Relaxed structures from a DFT study of N2O adsorbed on Si(100)-(2×1), with one NH2 and one H on each dimer, and every NH2 on the same side of the row

They can include metastable forms and reference structures, such as a clean host or a free molecule. Learned potentials proposed many of the starting structures, and made any amorphous part.

A slab (H28N6OSi56), relaxed in r2SCAN+rVV10 with the first 32 atoms held:
91
Lattice="10.8715 0 0 0 10.8715 0 0 0 28" pbc="T T F"
H 0.806 0.806 5.006
H 6.239 0.804 5
H 1.912 1.912 5.006
H 7.35 1.914 5
H 3.524 3.524 5.006
H 8.957 3.522 5
H 4.63 4.63 5.006
H 10.068 4.632 5
H 0.804 6.239 5
H 6.242 6.242 5.006
H 7.348 7.348 5.006
H 1.914 7.35 5
H 3.522 8.957 5
H 8.959 8.959 5.006
H 4.632 10.068 5
H 10.066 10.066 5.006
Si 0 0 5.928
Si 5.436 0 5.928
Si 2.718 2.718 5.928
Si 8.154 2.718 5.928
Si 0 5.436 5.928
Si 5.436 5.436 5.928
Si 2.718 8.154 5.928
Si 8.154 8.154 5.928
Si 4.077 1.359 7.287
Si 9.513 1.359 7.287
Si 1.359 4.077 7.287
Si 6.795 4.077 7.287
Si 4.077 6.795 7.287
Si 9.513 6.795 7.287
Si 1.359 9.513 7.287
Si 6.795 9.513 7.287
Si 8.13 0.025 8.643
Si 5.458 2.696 8.644
Si 10.847 2.741 8.643
Si 8.175 5.415 8.644
Si 2.697 5.459 8.644
Si 0.023 8.132 8.643
Si 5.413 8.176 8.645
Si 2.741 10.849 8.643
Si 1.357 1.359 9.916
Si 4.08 4.079 9.923
Si 6.794 6.795 9.924
Si 9.513 9.516 9.917
Si 6.793 1.36 10.083
Si 9.509 4.076 10.081
Si 1.362 6.796 10.081
Si 4.076 9.512 10.082
Si 2.717 2.716 11.231
Si 5.441 5.432 11.248
Si 8.155 8.159 11.234
Si 0.005 10.868 11.237
Si 8.159 2.71 11.483
Si 0.007 5.429 11.472
Si 2.726 8.148 11.484
Si 5.441 10.864 11.481
Si 9.606 1.293 12.726
Si 4.001 1.427 12.716
Si 1.448 4.013 12.723
Si 6.729 4.14 12.738
Si 4.17 6.732 12.738
Si 9.45 6.87 12.707
Si 6.887 9.452 12.735
Si 1.29 9.582 12.727
Si 2.206 0.511 13.938
Si 4.912 3.222 13.932
Si 7.66 5.95 13.923
Si 10.361 8.66 13.935
Si 0.517 2.241 13.969
Si 3.23 4.957 13.971
Si 5.967 7.67 13.977
Si 8.676 10.396 13.976
H 2.592 0.136 15.336
H 5.263 2.809 15.328
H 8.086 5.601 15.316
H 10.739 8.272 15.331
N 8.379 0.024 15.613
N 0.196 2.742 15.608
N 2.906 5.442 15.612
N 5.687 8.142 15.632
H 10.544 3.604 15.709
H 2.437 6.329 15.736
H 8.006 0.952 15.763
H 5.131 8.975 15.773
H 10.649 2.042 16.209
H 2.471 4.748 16.208
H 5.35 7.411 16.247
H 7.909 10.235 16.218
N 7.683 3.197 16.949
N 6.916 4.012 17.084
O 6.115 4.862 17.218

A slab (H28N6OSi56), relaxed in r2SCAN+rVV10 with the first 32 atoms held:
91
Lattice="10.8715 0 0 0 10.8715 0 0 0 28" pbc="T T F"
H 0.806 0.806 5.006
H 6.239 0.804 5
H 1.912 1.912 5.006
H 7.35 1.914 5
H 3.524 3.524 5.006
H 8.957 3.522 5
H 4.63 4.63 5.006
H 10.068 4.632 5
H 0.804 6.239 5
H 6.242 6.242 5.006
H 7.348 7.348 5.006
H 1.914 7.35 5
H 3.522 8.957 5
H 8.959 8.959 5.006
H 4.632 10.068 5
H 10.066 10.066 5.006
Si 0 0 5.928
Si 5.436 0 5.928
Si 2.718 2.718 5.928
Si 8.154 2.718 5.928
Si 0 5.436 5.928
Si 5.436 5.436 5.928
Si 2.718 8.154 5.928
Si 8.154 8.154 5.928
Si 4.077 1.359 7.287
Si 9.513 1.359 7.287
Si 1.359 4.077 7.287
Si 6.795 4.077 7.287
Si 4.077 6.795 7.287
Si 9.513 6.795 7.287
Si 1.359 9.513 7.287
Si 6.795 9.513 7.287
Si 8.133 0.024 8.644
Si 5.459 2.696 8.643
Si 10.848 2.74 8.645
Si 8.176 5.413 8.643
Si 2.694 5.461 8.643
Si 0.022 8.132 8.644
Si 5.412 8.177 8.643
Si 2.739 10.85 8.644
Si 1.358 1.358 9.923
Si 4.077 4.08 9.916
Si 6.793 6.795 9.917
Si 9.515 9.515 9.923
Si 6.797 1.361 10.081
Si 9.511 4.076 10.082
Si 1.357 6.795 10.082
Si 4.074 9.512 10.081
Si 2.719 2.723 11.233
Si 5.44 5.432 11.237
Si 8.153 8.152 11.233
Si 0.006 10.868 11.248
Si 8.161 2.712 11.485
Si 0.005 5.428 11.48
Si 2.724 8.146 11.482
Si 5.443 10.865 11.474
Si 9.606 1.296 12.738
Si 4.014 1.435 12.708
Si 1.45 4.015 12.732
Si 6.725 4.146 12.727
Si 4.169 6.729 12.726
Si 9.437 6.861 12.716
Si 6.883 9.448 12.725
Si 1.294 9.575 12.736
Si 2.223 0.514 13.922
Si 4.924 3.226 13.936
Si 7.642 5.947 13.939
Si 10.351 8.656 13.931
Si 0.531 2.235 13.977
Si 3.238 4.959 13.974
Si 5.952 7.676 13.97
Si 8.668 10.39 13.972
H 2.647 0.167 15.316
H 5.302 2.837 15.333
H 8.028 5.569 15.337
H 10.707 8.248 15.328
N 8.353 0.001 15.614
N 0.255 2.71 15.631
N 2.934 5.459 15.612
N 5.627 8.174 15.61
H 7.89 0.891 15.745
H 2.499 6.363 15.744
H 5.093 9.029 15.709
H 10.581 3.55 15.773
H 2.49 4.779 16.216
H 5.211 7.468 16.207
H 7.919 10.18 16.212
H 10.787 1.985 16.252
O 2.341 8.595 16.729
N 1.557 9.403 17.085
N 0.813 10.178 17.418

A slab (H28N6OSi56), relaxed in r2SCAN+rVV10 with the first 32 atoms held:
91
Lattice="10.8715 0 0 0 10.8715 0 0 0 28" pbc="T T F"
H 0.806 0.806 5.006
H 6.239 0.804 5
H 1.912 1.912 5.006
H 7.35 1.914 5
H 3.524 3.524 5.006
H 8.957 3.522 5
H 4.63 4.63 5.006
H 10.068 4.632 5
H 0.804 6.239 5
H 6.242 6.242 5.006
H 7.348 7.348 5.006
H 1.914 7.35 5
H 3.522 8.957 5
H 8.959 8.959 5.006
H 4.632 10.068 5
H 10.066 10.066 5.006
Si 0 0 5.928
Si 5.436 0 5.928
Si 2.718 2.718 5.928
Si 8.154 2.718 5.928
Si 0 5.436 5.928
Si 5.436 5.436 5.928
Si 2.718 8.154 5.928
Si 8.154 8.154 5.928
Si 4.077 1.359 7.287
Si 9.513 1.359 7.287
Si 1.359 4.077 7.287
Si 6.795 4.077 7.287
Si 4.077 6.795 7.287
Si 9.513 6.795 7.287
Si 1.359 9.513 7.287
Si 6.795 9.513 7.287
Si 8.132 0.024 8.644
Si 5.46 2.696 8.643
Si 10.848 2.741 8.645
Si 8.177 5.41 8.642
Si 2.695 5.46 8.644
Si 0.024 8.133 8.644
Si 5.412 8.177 8.643
Si 2.737 10.85 8.644
Si 1.355 1.358 9.923
Si 4.079 4.079 9.918
Si 6.793 6.791 9.915
Si 9.517 9.517 9.921
Si 6.799 1.363 10.083
Si 9.511 4.075 10.084
Si 1.359 6.796 10.082
Si 4.073 9.513 10.08
Si 2.725 2.714 11.232
Si 5.438 5.435 11.241
Si 8.162 8.143 11.224
Si 10.87 0.004 11.252
Si 8.162 2.712 11.492
Si 0.006 5.428 11.478
Si 2.722 8.149 11.483
Si 5.441 10.868 11.471
Si 4.012 1.429 12.719
Si 1.452 4.009 12.719
Si 6.724 4.148 12.729
Si 4.167 6.731 12.734
Si 9.444 6.863 12.721
Si 6.886 9.441 12.699
Si 1.289 9.582 12.729
Si 9.604 1.298 12.76
Si 2.223 0.503 13.939
Si 4.924 3.226 13.939
Si 7.646 5.948 13.939
Si 10.356 8.663 13.935
Si 0.544 2.239 13.985
Si 3.232 4.953 13.969
Si 5.962 7.68 13.963
Si 8.646 10.383 13.968
H 2.62 0.123 15.333
H 5.303 2.844 15.337
H 8.026 5.574 15.34
H 10.745 8.261 15.326
N 0.304 2.754 15.631
N 2.9 5.438 15.609
N 5.676 8.209 15.603
N 8.223 10.832 15.6
H 7.856 0.894 15.724
H 2.438 6.331 15.724
H 5.084 9.024 15.704
H 10.569 3.549 15.78
H 7.628 10.169 16.085
H 2.428 4.747 16.18
H 5.359 7.497 16.25
H 0.099 2.033 16.311
N 0.193 10.715 17.323
N 10.323 9.907 17.574
O 9.553 9.057 17.838

A slab (H28N6OSi56), relaxed in r2SCAN+rVV10 with the first 32 atoms held:
91
Lattice="10.8715 0 0 0 10.8715 0 0 0 28" pbc="T T F"
H 0.806 0.806 5.006
H 6.239 0.804 5
H 1.912 1.912 5.006
H 7.35 1.914 5
H 3.524 3.524 5.006
H 8.957 3.522 5
H 4.63 4.63 5.006
H 10.068 4.632 5
H 0.804 6.239 5
H 6.242 6.242 5.006
H 7.348 7.348 5.006
H 1.914 7.35 5
H 3.522 8.957 5
H 8.959 8.959 5.006
H 4.632 10.068 5
H 10.066 10.066 5.006
Si 0 0 5.928
Si 5.436 0 5.928
Si 2.718 2.718 5.928
Si 8.154 2.718 5.928
Si 0 5.436 5.928
Si 5.436 5.436 5.928
Si 2.718 8.154 5.928
Si 8.154 8.154 5.928
Si 4.077 1.359 7.287
Si 9.513 1.359 7.287
Si 1.359 4.077 7.287
Si 6.795 4.077 7.287
Si 4.077 6.795 7.287
Si 9.513 6.795 7.287
Si 1.359 9.513 7.287
Si 6.795 9.513 7.287
Si 8.132 0.023 8.641
Si 5.455 2.7 8.646
Si 10.857 2.738 8.645
Si 8.167 5.418 8.642
Si 2.695 5.459 8.646
Si 0.025 8.129 8.641
Si 5.416 8.168 8.645
Si 2.739 10.855 8.642
Si 1.374 1.369 9.936
Si 4.076 4.082 9.93
Si 6.784 6.782 9.94
Si 9.514 9.511 9.914
Si 6.794 1.36 10.074
Si 9.512 4.083 10.062
Si 1.359 6.795 10.083
Si 4.072 9.509 10.064
Si 8.159 8.15 11.235
Si 0.012 10.862 11.229
Si 2.736 2.729 11.271
Si 5.423 5.423 11.277
Si 8.169 2.718 11.458
Si 10.859 5.434 11.47
Si 2.725 8.155 11.473
Si 5.443 10.852 11.456
Si 9.595 1.284 12.7
Si 4.022 1.392 12.719
Si 1.399 4.005 12.727
Si 6.757 4.138 12.729
Si 4.155 6.756 12.746
Si 9.44 6.87 12.73
Si 6.884 9.447 12.715
Si 1.291 9.579 12.724
Si 2.203 0.509 13.928
Si 7.651 5.947 13.95
Si 10.358 8.671 13.939
Si 0.475 2.218 13.963
Si 5.155 2.993 14.018
Si 2.955 5.189 14.026
Si 5.968 7.681 13.976
Si 8.667 10.397 13.956
O 4.059 4.087 14.601
H 5.79 2.357 15.216
H 2.576 0.13 15.33
N 2.138 5.934 15.337
H 10.721 8.309 15.346
H 8.032 5.582 15.35
N 10.776 2.684 15.535
H 1.158 5.766 15.504
N 8.362 0.062 15.591
N 5.706 8.21 15.615
H 7.766 0.877 15.674
H 2.424 6.828 15.705
H 5.168 9.055 15.752
H 10.197 1.998 16.007
H 0.575 3.073 16.185
H 8.014 10.22 16.222
H 5.448 7.516 16.303
N 5.347 5.238 17.261
N 5.426 4.226 17.666
